Relaxed structures from a DFT study of a vacancy of O at the 180° domain wall on (010) in polar orthorhombic (Pca21) HfO2

They can include metastable forms and reference structures, such as a clean host or a free molecule. Learned potentials proposed many of the starting structures, and made any amorphous part.

The defect with the wall at one place (Hf72O143, charge +2), relaxed in r2SCAN+rVV10:
215
Lattice="5.0761 5.1789 0 -5.0761 5.1789 0 -0.0003 0.0001 44.8924" pbc="T T T"
O -1.218 1.509 -0.004
O -3.759 6.235 0.002
O 1.318 6.236 0.002
O -1.218 6.688 -0.004
Hf 0.105 2.5 1.215
Hf -2.428 5.254 1.217
Hf 2.648 5.254 1.217
Hf 0.105 7.678 1.215
O -0.698 0.722 2.207
O -0.698 5.901 2.207
O -3.234 7.042 2.204
O 1.843 7.042 2.204
O -0.817 3.353 2.787
O -3.356 4.412 2.787
O 1.72 4.412 2.787
O -0.817 8.532 2.787
Hf -2.539 2.742 3.851
Hf 2.537 2.742 3.851
Hf -0.001 5.024 3.854
Hf -0.001 10.203 3.854
O -1.255 1.385 4.806
O -3.794 6.384 4.806
O 1.282 6.384 4.806
O -1.255 6.564 4.806
O 1.285 3.806 5.201
O -1.254 3.964 5.201
O 3.822 3.964 5.201
O 1.285 8.985 5.201
Hf 0.012 2.428 6.158
Hf -2.526 5.345 6.157
Hf 2.55 5.345 6.157
Hf 0.012 7.607 6.158
O 1.845 1.908 7.135
O -0.694 5.867 7.135
O 4.382 5.867 7.135
O 1.845 7.087 7.135
O -0.687 3.274 7.853
O -3.226 4.503 7.852
O 1.85 4.503 7.852
O -0.687 8.453 7.853
Hf -2.525 2.76 8.81
Hf 2.552 2.76 8.809
Hf 0.014 5.02 8.811
Hf 0.014 10.199 8.811
O -1.26 1.381 9.788
O -3.799 6.402 9.788
O 1.277 6.402 9.789
O -1.26 6.56 9.789
O 1.288 3.795 10.179
O -1.251 3.988 10.179
O 3.825 3.988 10.179
O 1.288 8.974 10.179
Hf -0.006 2.446 11.119
Hf -2.544 5.341 11.116
Hf 2.532 5.34 11.116
Hf -0.007 7.625 11.119
O 1.684 1.811 12.219
O -0.856 5.977 12.218
O 4.221 5.977 12.217
O 1.684 6.989 12.219
O -0.701 3.336 12.771
O -3.242 4.452 12.768
O 1.835 4.452 12.768
O -0.701 8.514 12.772
Hf -2.427 2.686 13.747
Hf -4.959 5.114 13.745
Hf 0.118 5.114 13.744
Hf -2.426 7.864 13.748
O -1.291 1.456 15.022
O 1.334 3.674 14.985
O -1.206 4.138 14.979
O 3.87 4.138 14.98
O -3.828 6.357 15.012
O 1.249 6.357 15.012
O -1.291 6.634 15.025
O 1.335 8.853 14.986
Hf -0.042 2.705 16.142
Hf -2.575 5.115 16.142
Hf 2.501 5.115 16.142
Hf -0.041 7.884 16.144
O -1.79 3.334 17.191
O -4.334 4.498 17.188
O 0.744 4.497 17.189
O -1.793 8.511 17.191
O 0.769 1.894 17.818
O -1.775 5.932 17.823
O 3.304 5.936 17.817
O 0.766 7.074 17.819
Hf -0.002 0.189 18.787
Hf -0.004 5.359 18.789
Hf -2.543 7.647 18.788
Hf 2.536 7.651 18.79
O 1.266 3.828 19.802
O -1.267 3.999 19.809
O 3.805 4.001 19.8
O 1.27 9.021 19.801
O 1.224 1.25 20.218
O -1.31 1.413 20.2
O 1.227 6.429 20.203
O -1.313 6.591 20.21
Hf -0.022 2.783 21.109
Hf -2.559 5.055 21.103
Hf 2.515 5.052 21.088
Hf -0.026 7.977 21.082
O -1.859 3.318 22.13
O 3.223 3.321 22.147
O -4.403 4.526 22.141
O 0.672 4.527 22.118
O 3.181 5.881 22.832
O 0.63 7.142 22.841
O 0.634 1.96 22.907
O -1.925 5.891 22.869
Hf -0.05 5.412 23.735
Hf 2.448 7.629 23.729
Hf -0.062 0.205 23.77
Hf -2.585 7.655 23.772
O 1.222 3.892 24.744
O -1.31 4.01 24.738
O 3.762 4.011 24.817
O 1.232 9.042 24.783
O -1.381 1.424 25.123
O 1.191 6.4 25.183
O -1.335 6.622 25.178
O 1.167 1.316 25.331
Hf -0.148 2.86 25.933
Hf 2.507 5.042 26.1
Hf -2.578 5.074 26.106
Hf -0.012 7.959 26.104
O -1.819 3.356 27.119
O 0.796 4.203 27.229
O -4.322 4.552 27.16
O -1.719 8.566 27.226
O 3.438 5.998 27.694
O 0.752 6.974 27.735
O -1.843 5.958 27.771
Hf 4.941 5.144 28.839
Hf -0.041 5.294 28.785
Hf 2.508 7.583 28.784
Hf -2.449 7.641 28.868
O 1.201 3.711 29.746
O -1.354 3.966 29.718
O 3.723 3.927 29.83
O -3.872 6.354 29.785
O 1.181 8.865 29.756
O 1.225 6.311 30.101
O 3.754 6.505 30.129
O -1.3 6.534 30.157
Hf -0.087 2.725 31.119
Hf -2.617 4.992 31.125
Hf 2.45 4.993 31.203
Hf -0.025 7.863 31.194
O -1.9 3.261 32.045
O 0.644 9.667 32.027
O 0.635 4.459 32.072
O -1.86 8.426 32.095
O 0.762 1.819 32.669
O -1.818 5.841 32.749
O 3.256 5.868 32.78
O 0.747 7.018 32.782
Hf -0.005 0.134 33.802
Hf -0.009 5.307 33.823
Hf -2.54 7.564 33.802
Hf 2.543 7.58 33.824
O 1.24 3.769 34.681
O -1.298 3.932 34.694
O 3.784 3.935 34.693
O 1.239 8.961 34.679
O -1.251 1.336 35.111
O -3.807 6.376 35.089
O 1.283 6.381 35.121
O -1.262 6.511 35.109
Hf -0.005 2.732 36.114
Hf -2.552 4.986 36.113
Hf 2.535 4.98 36.109
Hf -0.008 7.911 36.109
O -1.857 3.234 37.019
O -4.394 4.484 37.019
O 0.684 4.483 37.019
O -1.855 8.409 37.023
O 0.721 1.872 37.746
O -1.825 5.84 37.749
O 3.253 5.842 37.747
O 0.709 7.059 37.754
Hf 0.013 0.139 38.767
Hf 0.014 5.318 38.765
Hf -2.523 7.581 38.769
Hf 2.55 7.581 38.766
O 1.267 3.781 39.673
O -1.272 3.94 39.673
O 3.805 3.941 39.675
O 1.267 8.961 39.674
O -1.242 1.354 40.076
O -3.781 6.369 40.078
O 1.296 6.368 40.078
O -1.242 6.532 40.078
Hf 0.026 2.722 41.07
Hf -2.511 5.004 41.072
Hf 2.565 5.004 41.072
Hf 0.027 7.901 41.071
O -1.736 3.3 42.066
O -4.275 4.427 42.066
O 0.801 4.427 42.066
O -1.736 8.479 42.066
O 0.75 1.858 42.688
O -1.79 5.869 42.691
O 3.287 5.87 42.69
O 0.751 7.037 42.688
Hf -0.035 0.072 43.717
Hf -0.035 5.25 43.717
Hf -2.577 7.666 43.716
Hf 2.499 7.666 43.717
O 1.275 3.741 44.87
O -1.262 4.003 44.879
O 3.814 4.003 44.878
O 1.275 8.92 44.87

The defect with the wall at one place (Hf72O143, charge +2), relaxed in r2SCAN+rVV10:
215
Lattice="5.0761 5.1789 0 -5.0761 5.1789 0 -0.0003 0.0001 44.8924" pbc="T T T"
O -1.419 1.507 -0.002
O 1.225 3.715 0.047
O -1.315 4.008 0.033
O 3.761 4.008 0.033
O -1.42 6.687 0.001
O 1.225 8.895 0.044
Hf -0.041 2.474 1.151
Hf -2.58 5.241 1.151
Hf 2.494 5.243 1.153
Hf -0.038 7.653 1.153
O 1.695 1.833 2.217
O -0.834 5.87 2.212
O 4.243 5.867 2.209
O 1.708 7.022 2.206
O -0.848 3.285 2.828
O -3.382 4.421 2.834
O 1.691 4.421 2.833
O -0.845 8.468 2.831
Hf -2.61 2.708 3.799
Hf 2.464 2.708 3.794
Hf -0.077 4.997 3.797
Hf -0.066 10.182 3.793
O -3.878 6.351 4.847
O 1.186 6.355 4.814
O -1.357 6.532 4.824
O 3.73 6.528 4.826
O 1.241 3.751 5.227
O -1.303 3.943 5.213
O 3.779 3.942 5.211
O 1.242 8.942 5.228
Hf -0.06 2.387 6.12
Hf -2.595 5.3 6.12
Hf 2.485 5.296 6.099
Hf -0.068 7.583 6.099
O 4.282 5.842 7.182
O -0.791 5.87 7.151
O 1.717 7.006 7.151
O 1.702 1.807 7.265
O -0.749 3.249 7.824
O 1.832 4.448 7.848
O -3.252 4.476 7.89
O -0.709 8.441 7.874
Hf -2.574 2.677 8.726
Hf 0.026 4.992 8.716
Hf 2.562 2.718 8.802
Hf 0.016 10.169 8.793
O -1.299 1.351 9.769
O 1.252 6.305 9.826
O -1.276 6.504 9.798
O -1.241 3.923 10.094
O -3.803 6.35 10.135
O 1.282 3.706 10.184
O 3.837 3.962 10.206
O 1.302 8.862 10.168
Hf -0.146 2.455 11.052
Hf -2.459 5.142 11.079
Hf 2.524 5.29 11.135
Hf -0.024 7.579 11.136
O -0.744 0.772 12.153
O -0.949 5.989 12.229
O 1.738 6.973 12.188
O -0.857 3.378 12.704
O 1.703 4.206 12.702
O -3.334 4.55 12.768
O -0.761 8.527 12.81
Hf -2.569 2.776 13.817
Hf -0.013 5.038 13.82
Hf -0.005 10.248 13.815
Hf 2.642 2.858 13.993
O -3.75 6.494 14.593
O -1.248 1.437 14.746
O 1.303 6.399 14.74
O -1.202 6.596 14.8
O -1.265 4.004 15.11
O 1.265 9.041 15.143
O 1.275 3.892 15.185
O 3.807 4.002 15.19
Hf 0.008 2.47 16.146
Hf -2.516 5.381 16.149
Hf 2.549 5.411 16.184
Hf 0.051 7.622 16.19
O -0.644 0.703 17.049
O 1.873 1.961 17.011
O -0.673 5.871 17.086
O 1.877 7.143 17.077
O -0.714 3.312 17.783
O -3.24 4.527 17.789
O 1.838 4.529 17.812
O -0.708 8.487 17.8
Hf -2.551 2.8 18.84
Hf 2.522 2.785 18.811
Hf -0.016 5.041 18.832
Hf -0.017 10.224 18.818
O -1.268 1.395 19.696
O -3.804 6.437 19.688
O 1.269 6.438 19.701
O -1.271 6.575 19.705
O 1.24 3.844 20.132
O -1.298 3.977 20.134
O 3.774 3.975 20.125
O 1.237 9.037 20.132
Hf -0.015 2.445 21.119
Hf -2.557 5.383 21.12
Hf 2.521 5.374 21.117
Hf -0.019 7.628 21.117
O 1.83 1.946 22.034
O -0.705 5.875 22.033
O 4.374 5.871 22.029
O 1.834 7.127 22.031
O -0.73 3.297 22.767
O -3.267 4.522 22.768
O 1.808 4.521 22.767
O -0.733 8.477 22.767
Hf -2.575 2.778 23.774
Hf 2.501 2.779 23.777
Hf -0.038 5.039 23.774
Hf -0.037 10.217 23.774
O -1.295 1.394 24.686
O -3.832 6.419 24.688
O 1.244 6.419 24.687
O -1.295 6.574 24.688
O 1.218 3.824 25.092
O -1.319 3.989 25.092
O 3.757 3.989 25.092
O 1.218 9.003 25.091
Hf -0.054 2.457 26.077
Hf -2.592 5.353 26.079
Hf 2.484 5.353 26.079
Hf -0.054 7.636 26.077
O 1.704 1.875 27.081
O -0.832 5.933 27.081
O 4.244 5.933 27.081
O 1.705 7.054 27.081
O -0.776 3.319 27.701
O -3.312 4.489 27.703
O 1.765 4.489 27.703
O -0.776 8.498 27.701
Hf -2.526 2.692 28.723
Hf 2.551 2.692 28.723
Hf 0.009 5.107 28.724
Hf 0.009 10.286 28.724
O -1.311 1.435 29.887
O 1.195 3.67 29.901
O -1.341 4.121 29.906
O 3.736 4.121 29.906
O -3.85 6.356 29.896
O 1.226 6.356 29.896
O -1.312 6.614 29.887
O 1.195 8.849 29.901
Hf -0.134 2.681 31.113
Hf -2.677 5.102 31.114
Hf 2.399 5.102 31.114
Hf -0.134 7.86 31.113
O -1.877 3.312 32.108
O 3.199 3.312 32.108
O 0.664 4.461 32.11
O 0.664 9.64 32.11
O 0.767 1.833 32.699
O -1.77 5.939 32.7
O 3.307 5.939 32.7
O 0.767 7.011 32.699
Hf -0.042 0.154 33.753
Hf -0.042 5.333 33.753
Hf -2.58 7.617 33.751
Hf 2.496 7.617 33.751
O 1.213 3.794 34.713
O -1.325 3.973 34.713
O 3.751 3.973 34.713
O 1.213 8.973 34.713
O -1.331 1.373 35.108
O -3.869 6.394 35.108
O 1.208 6.394 35.108
O -1.331 6.552 35.108
Hf -0.058 2.751 36.058
Hf -2.596 5.013 36.057
Hf 2.48 5.013 36.057
Hf -0.058 7.93 36.058
O -1.89 3.273 37.044
O 3.186 3.273 37.043
O 0.649 4.489 37.044
O 0.649 9.668 37.044
O 0.634 1.904 37.759
O -1.904 5.855 37.759
O 3.172 5.855 37.759
O 0.633 7.083 37.759
Hf -0.071 0.159 38.711
Hf -0.071 5.337 38.711
Hf -2.609 7.599 38.71
Hf 2.468 7.599 38.71
O 1.203 3.796 39.699
O -1.334 3.958 39.7
O 3.742 3.958 39.699
O 1.204 8.975 39.699
O -1.349 1.388 40.085
O -3.886 6.366 40.085
O 1.19 6.366 40.085
O -1.349 6.566 40.085
Hf -0.053 2.732 41.022
Hf -2.592 5.018 41.018
Hf 2.484 5.018 41.018
Hf -0.054 7.911 41.021
O -1.725 3.385 42.142
O -4.262 4.366 42.14
O 0.815 4.366 42.141
O -1.725 8.563 42.142
O 0.637 1.832 42.672
O -1.899 5.919 42.667
O 3.177 5.918 42.666
O 0.636 7.01 42.671
Hf 2.35 2.498 43.646
Hf -0.196 5.24 43.64
Hf 4.881 5.239 43.642
Hf 2.349 7.676 43.644
O -3.954 6.216 44.886
O 1.12 6.215 44.885

The defect with the wall at one place (Hf72O143, charge +2), relaxed in r2SCAN+rVV10:
215
Lattice="5.0761 5.1789 0 -5.0761 5.1789 0 -0.0003 0.0001 44.8924" pbc="T T T"
O -1.268 4.01 0.003
O 3.808 4.01 0.003
O -3.822 6.246 -0.002
O 1.254 6.247 -0.002
Hf 0.059 2.506 1.182
Hf -2.474 5.265 1.183
Hf 2.602 5.265 1.183
Hf 0.059 7.685 1.182
O 1.806 1.881 2.197
O -0.735 5.902 2.2
O 4.342 5.902 2.2
O 1.806 7.059 2.197
O -0.806 3.339 2.806
O -3.346 4.444 2.806
O 1.73 4.444 2.806
O -0.806 8.518 2.806
Hf -2.557 2.75 3.824
Hf 2.52 2.75 3.824
Hf -0.018 5.034 3.826
Hf -0.018 10.213 3.826
O -1.284 1.392 4.809
O -3.822 6.397 4.81
O 1.254 6.397 4.81
O -1.284 6.571 4.81
O 1.275 3.81 5.204
O -1.264 3.979 5.204
O 3.812 3.979 5.204
O 1.275 8.989 5.204
Hf -0.011 2.441 6.133
Hf -2.548 5.351 6.131
Hf 2.528 5.351 6.131
Hf -0.011 7.62 6.133
O 1.799 1.899 7.155
O -0.74 5.896 7.154
O 4.337 5.895 7.153
O 1.801 7.079 7.152
O -0.698 3.289 7.847
O -3.237 4.509 7.847
O 1.84 4.508 7.847
O -0.697 8.468 7.848
Hf -2.521 2.765 8.78
Hf 2.557 2.764 8.783
Hf 0.019 5.036 8.782
Hf 0.019 10.215 8.783
O -1.262 1.411 9.826
O -3.8 6.393 9.834
O 1.275 6.395 9.825
O -1.261 6.59 9.832
O 1.29 3.767 10.162
O -1.249 4.037 10.159
O 3.828 4.037 10.161
O 1.291 8.947 10.162
Hf -0.019 2.472 11.117
Hf -2.552 5.334 11.117
Hf 2.521 5.338 11.113
Hf -0.016 7.654 11.118
O 1.465 1.676 12.372
O -1.07 6.139 12.367
O 4.01 6.132 12.356
O 1.477 6.861 12.354
O -0.772 3.468 12.685
O 1.772 4.348 12.688
O -3.305 4.352 12.691
O -0.761 8.648 12.693
Hf -2.379 2.659 13.688
Hf -4.907 5.174 13.686
Hf 0.164 5.155 13.684
Hf -2.372 7.838 13.681
O 1.394 3.647 14.955
O -1.139 4.169 14.959
O 3.93 4.175 14.954
O 1.396 8.843 14.96
O -1.33 1.516 15.064
O -3.88 6.313 15.095
O 1.206 6.324 15.055
O -1.341 6.693 15.081
Hf -0.001 2.717 16.133
Hf -2.537 5.108 16.127
Hf 2.531 5.112 16.108
Hf -0.013 7.917 16.106
O -1.739 3.364 17.199
O -4.282 4.48 17.219
O 0.79 4.481 17.186
O -1.735 8.547 17.222
O -1.792 5.947 17.833
O 3.321 5.943 17.784
O 0.763 7.074 17.794
O 0.763 1.908 17.879
Hf 0.007 5.383 18.741
Hf 2.502 7.656 18.73
Hf -0.009 0.187 18.779
Hf -2.529 7.68 18.782
O 1.267 3.863 19.799
O -1.259 4.033 19.79
O 1.28 9.015 19.827
O 3.808 4.039 19.868
O -1.357 1.447 20.123
O 1.22 6.379 20.189
O -1.307 6.645 20.192
O 1.186 1.29 20.352
Hf -0.115 2.844 20.974
Hf -2.539 5.081 21.131
Hf 2.541 5.056 21.13
Hf 0.029 7.95 21.13
O -1.757 3.381 22.172
O -4.251 4.528 22.207
O 0.87 4.164 22.292
O -1.633 8.599 22.291
O 3.515 6.035 22.693
O 0.821 6.938 22.739
O -1.795 5.983 22.788
Hf 4.957 5.126 23.85
Hf -0.021 5.285 23.804
Hf 2.536 7.587 23.807
Hf -2.436 7.654 23.89
O 1.215 3.702 24.801
O -1.338 3.974 24.759
O -3.857 6.341 24.797
O 1.197 8.849 24.792
O 3.733 3.932 24.872
O 1.232 6.302 25.127
O -1.293 6.541 25.183
O 3.762 6.504 25.157
Hf -2.61 4.996 26.147
Hf -0.083 2.723 26.151
Hf 2.458 4.992 26.232
Hf -0.016 7.86 26.22
O -1.893 3.262 27.08
O 0.645 4.456 27.113
O -1.846 8.428 27.134
O 0.654 9.667 27.059
O 0.771 1.817 27.701
O -1.811 5.841 27.78
O 3.264 5.87 27.814
O 0.755 7.017 27.815
Hf -0.001 0.132 28.827
Hf -2.535 7.562 28.829
Hf -0.006 5.308 28.851
Hf 2.548 7.58 28.85
O 1.246 3.77 29.716
O -1.293 3.93 29.728
O 3.789 3.933 29.728
O 1.244 8.962 29.712
O -1.251 1.334 30.147
O -3.807 6.377 30.124
O -1.262 6.509 30.145
O 1.283 6.383 30.157
Hf -0.005 2.733 31.139
Hf -2.552 4.983 31.138
Hf 2.535 4.978 31.134
Hf -0.008 7.913 31.134
O -1.866 3.229 32.047
O 0.676 4.488 32.048
O 0.675 9.667 32.047
O -1.863 8.405 32.051
O 0.71 1.877 32.785
O -1.836 5.834 32.788
O 3.242 5.837 32.786
O 0.698 7.064 32.793
Hf 0.012 0.145 33.795
Hf 0.013 5.324 33.792
Hf -2.524 7.574 33.796
Hf 2.549 7.574 33.793
O 1.27 3.794 34.688
O -1.269 3.928 34.688
O 3.808 3.928 34.69
O 1.27 8.974 34.689
O -1.25 1.334 35.119
O -3.789 6.389 35.121
O 1.288 6.388 35.121
O -1.249 6.512 35.121
Hf 0.008 2.74 36.083
Hf -2.529 4.986 36.085
Hf 2.547 4.986 36.085
Hf 0.009 7.918 36.084
O -1.843 3.24 37.022
O -4.382 4.488 37.022
O 0.694 4.488 37.022
O -1.843 8.418 37.022
O 0.7 1.891 37.757
O -1.839 5.839 37.758
O 3.238 5.839 37.757
O 0.7 7.07 37.757
Hf 0.006 0.148 38.74
Hf 0.006 5.326 38.74
Hf -2.533 7.585 38.741
Hf 2.543 7.586 38.741
O 1.268 3.792 39.678
O -1.271 3.945 39.678
O 3.805 3.945 39.678
O 1.268 8.97 39.678
O -1.26 1.364 40.079
O -3.799 6.373 40.08
O 1.277 6.373 40.08
O -1.26 6.543 40.08
Hf 0.016 2.73 41.042
Hf -2.521 5.01 41.045
Hf 2.555 5.01 41.045
Hf 0.017 7.909 41.042
O -1.724 3.325 42.082
O -4.264 4.416 42.082
O 0.812 4.416 42.082
O -1.724 8.504 42.082
O 0.717 1.86 42.683
O -1.824 5.882 42.686
O 3.252 5.882 42.685
O 0.717 7.039 42.683
Hf -0.077 5.256 43.685
Hf 4.999 5.256 43.685
Hf -2.62 7.676 43.684
Hf 2.456 7.676 43.684
O -1.282 1.516 44.884
O 1.269 3.752 44.886
O -1.282 6.695 44.884
O 1.269 8.931 44.886

The defect with the wall at one place (Hf72O143, charge +2), relaxed in r2SCAN+rVV10:
215
Lattice="5.0761 5.1789 0 -5.0761 5.1789 0 -0.0003 0.0001 44.8924" pbc="T T T"
O -1.295 1.53 0.001
O 1.243 3.768 0.001
O -1.295 4.024 0.001
O 3.781 4.024 0.001
O -3.833 6.261 0.001
O 1.243 6.261 0.001
O -1.295 6.709 0.001
O 1.243 8.947 0.001
Hf 0.048 2.515 1.196
Hf -2.49 5.277 1.196
Hf 2.586 5.277 1.196
Hf 0.048 7.694 1.196
O 1.796 1.888 2.204
O -0.742 5.903 2.204
O 4.334 5.903 2.204
O 1.796 7.067 2.204
O -0.822 3.345 2.814
O -3.36 4.446 2.814
O 1.717 4.446 2.814
O -0.822 8.524 2.814
Hf -2.568 2.754 3.84
Hf 2.508 2.754 3.84
Hf -0.03 5.037 3.84
Hf -0.03 10.216 3.84
O -1.291 1.391 4.813
O -3.829 6.4 4.813
O 1.247 6.4 4.814
O -1.291 6.57 4.814
O 1.263 3.818 5.215
O -1.275 3.973 5.215
O 3.801 3.973 5.215
O 1.263 8.997 5.215
Hf -0.013 2.436 6.145
Hf -2.552 5.355 6.145
Hf 2.525 5.355 6.145
Hf -0.014 7.615 6.145
O 1.831 1.92 7.139
O -0.708 5.872 7.14
O 4.369 5.871 7.139
O 1.83 7.098 7.139
O -0.691 3.272 7.871
O -3.23 4.519 7.871
O 1.847 4.519 7.872
O -0.691 8.451 7.872
Hf -2.539 2.771 8.802
Hf 2.538 2.771 8.803
Hf -0.001 5.02 8.802
Hf -0.001 10.199 8.803
O -1.28 1.37 9.777
O -3.816 6.421 9.779
O 1.258 6.42 9.779
O -1.279 6.55 9.782
O 1.283 3.824 10.207
O -1.256 3.967 10.204
O 3.821 3.965 10.207
O 1.283 9.006 10.206
Hf -0.002 2.432 11.096
Hf -2.538 5.359 11.096
Hf 2.538 5.358 11.1
Hf 0.003 7.613 11.1
O 1.824 1.903 12.131
O -0.708 5.887 12.127
O 4.378 5.877 12.118
O 1.842 7.092 12.116
O -0.659 3.274 12.837
O -3.195 4.522 12.846
O 1.884 4.516 12.844
O -0.648 8.452 12.849
Hf -2.496 2.775 13.754
Hf 2.583 2.762 13.754
Hf 0.038 5.02 13.754
Hf 0.051 10.211 13.753
O -1.241 1.392 14.76
O -3.77 6.397 14.82
O 1.289 6.412 14.763
O -1.25 6.562 14.793
O 1.335 3.78 15.165
O -1.209 4.009 15.162
O 3.874 3.995 15.156
O 1.342 8.976 15.188
Hf 2.574 5.341 16.046
Hf 0.025 7.632 16.048
Hf 0.023 2.433 16.078
Hf -2.509 5.338 16.107
O 4.24 5.981 17.183
O 1.666 6.949 17.188
O 1.623 1.762 17.343
O -0.88 6.074 17.265
O -0.702 3.397 17.692
O 1.902 4.421 17.721
O -0.591 8.597 17.75
O -3.169 4.477 17.817
Hf -2.408 2.672 18.633
Hf -4.914 5.143 18.749
Hf 0.187 5.058 18.659
Hf -2.263 7.892 18.659
O -1.17 1.47 19.739
O 1.36 6.199 19.93
O 1.437 3.551 19.983
O -1.066 4.06 20.012
O 3.966 4.112 20.049
O -1.225 6.613 19.96
O 1.423 8.731 20.021
O -3.862 6.173 20.385
Hf -0.062 2.551 21.055
Hf 0.064 7.723 21.146
Hf -2.426 5.001 21.187
Hf 2.533 5.051 21.183
O 4.013 6.14 22.286
O -1.325 3.493 22.426
O 1.245 3.876 22.448
O -3.832 4.128 22.447
O 1.245 6.552 22.448
O -1.262 8.672 22.468
O -1.524 6.14 22.611
Hf -0.043 5.053 23.712
Hf 2.428 7.721 23.748
Hf -0.159 10.181 23.707
Hf -2.523 7.729 23.84
O -3.8 6.174 24.51
O -1.474 4.11 24.845
O -1.361 1.432 24.938
O 1.056 3.551 24.912
O 3.559 4.058 24.881
O 1.07 8.732 24.873
O 1.131 6.2 24.966
O -1.415 6.647 25.158
Hf -2.749 5.14 26.144
Hf -0.323 2.716 26.235
Hf 2.304 5.055 26.234
Hf -0.179 7.853 26.26
O -2 3.414 27.142
O 0.577 9.663 27.073
O 3.187 3.392 27.201
O 0.583 4.427 27.171
O 0.854 1.77 27.561
O 3.357 6.068 27.637
O -1.763 5.975 27.717
O 0.811 6.957 27.714
Hf -0.08 0.161 28.789
Hf -0.088 5.342 28.849
Hf -2.613 7.612 28.819
Hf 2.462 7.632 28.848
O 1.153 3.783 29.728
O -1.386 3.994 29.738
O 3.697 4.008 29.732
O 1.145 8.98 29.706
O 1.181 1.221 30.079
O -1.339 1.382 30.104
O 1.198 6.413 30.134
O -1.348 6.57 30.136
Hf -0.095 2.763 31.14
Hf -2.64 5.032 31.141
Hf 2.449 5.02 31.14
Hf -0.093 7.955 31.141
O -1.942 3.273 32.046
O 0.605 9.702 32.048
O 3.145 3.274 32.057
O 0.603 4.517 32.051
O 0.66 1.905 32.766
O -1.893 5.877 32.778
O 3.193 5.887 32.769
O 0.642 7.094 32.78
Hf -0.052 0.181 33.798
Hf -0.052 5.359 33.795
Hf -2.588 7.612 33.799
Hf 2.483 7.613 33.795
O 1.204 3.825 34.688
O -1.335 3.965 34.687
O 3.742 3.968 34.69
O 1.203 9.007 34.689
O -1.311 1.372 35.113
O -3.85 6.421 35.116
O 1.228 6.42 35.116
O -1.311 6.55 35.118
Hf -0.051 2.772 36.092
Hf -2.589 5.021 36.092
Hf 2.487 5.021 36.092
Hf -0.05 7.95 36.092
O -1.899 3.273 37.023
O 3.177 3.273 37.023
O 0.639 4.519 37.023
O 0.64 9.698 37.023
O 0.655 1.921 37.756
O -1.883 5.872 37.756
O 3.194 5.872 37.755
O 0.656 7.099 37.756
Hf -0.038 0.177 38.749
Hf -0.039 5.356 38.749
Hf -2.577 7.615 38.749
Hf 2.5 7.615 38.749
O 1.223 3.819 39.68
O -1.315 3.973 39.68
O 3.761 3.973 39.68
O 1.223 8.998 39.68
O -1.299 1.392 40.081
O -3.838 6.4 40.081
O 1.239 6.4 40.081
O -1.299 6.57 40.081
Hf -0.022 2.755 41.054
Hf -2.56 5.037 41.054
Hf 2.517 5.037 41.054
Hf -0.022 7.934 41.054
O -1.768 3.345 42.081
O -4.306 4.447 42.081
O 0.77 4.447 42.081
O -1.768 8.524 42.081
O 0.69 1.888 42.69
O -1.848 5.904 42.69
O 3.228 5.904 42.69
O 0.69 7.067 42.69
Hf 2.438 2.515 43.698
Hf -0.1 5.277 43.698
Hf 4.976 5.277 43.698
Hf 2.438 7.694 43.698
